Relaxed structures: R-3m Bi2GeTe4(0001) on P63/mmc MoSe2(0001)

4 cells of Bi2GeTe4(0001) on 7 of MoSe2(0001), with [2-1-10] along [5-4-10]; the film is strained by +1.1% and +1.1% in the plane and −0.5% along its normal. The learned potential PET-MAD placed the film on the substrate, for up to three pairs of terminations. DFT then relaxed up to 6 Å on each side of the interface, with the rest of the substrate held and the rest of the film rigid, and the same atoms of each slab alone.

The strained slab of R-3m Bi2GeTe4(0001) alone (16 Bi, 8 Ge and 32 Te atoms), relaxed in r2SCAN+rVV10:
56
Lattice="-1.655 8.5995 0 -6.6199 -5.733 0 0 0 38.4" pbc="T T F"
Te -4.144 -3.282 6.758
Te -0.834 -0.415 6.758
Te -4.971 1.018 6.758
Te -1.661 3.884 6.758
Bi -6.62 -3.744 8.476
Bi -3.31 -0.877 8.476
Bi -7.448 0.556 8.476
Bi -4.138 3.422 8.476
Te -5.8 -1.372 10.547
Te -2.491 1.494 10.548
Te -6.628 2.928 10.547
Te -3.318 5.794 10.548
Ge -4.14 -3.27 12.191
Ge -0.83 -0.403 12.191
Ge -4.967 1.03 12.191
Ge -1.657 3.897 12.191
Te -6.623 -3.745 13.833
Te -3.313 -0.879 13.833
Te -7.451 0.554 13.833
Te -4.141 3.421 13.833
Bi -5.795 -1.359 15.909
Bi -2.485 1.508 15.909
Bi -6.623 2.941 15.909
Bi -3.313 5.807 15.909
Te -4.141 -3.268 17.633
Te -0.831 -0.402 17.633
Te -4.968 1.031 17.633
Te -1.658 3.898 17.633
Te -6.623 -3.745 20.762
Te -3.313 -0.878 20.762
Te -7.45 0.555 20.762
Te -4.14 3.421 20.762
Bi -5.796 -1.358 22.487
Bi -2.486 1.508 22.487
Bi -6.623 2.942 22.487
Bi -3.313 5.808 22.487
Te -4.141 -3.267 24.564
Te -0.831 -0.401 24.564
Te -4.968 1.032 24.564
Te -1.658 3.899 24.564
Ge -6.622 -3.748 26.21
Ge -3.312 -0.881 26.21
Ge -7.45 0.552 26.21
Ge -4.14 3.419 26.21
Te -5.796 -1.354 27.84
Te -2.486 1.512 27.84
Te -6.624 2.945 27.84
Te -3.314 5.812 27.84
Bi -4.138 -3.267 29.929
Bi -0.828 -0.4 29.929
Bi -4.966 1.033 29.929
Bi -1.656 3.9 29.929
Te -6.623 -3.743 31.645
Te -3.313 -0.877 31.645
Te -7.45 0.557 31.645
Te -4.141 3.423 31.645
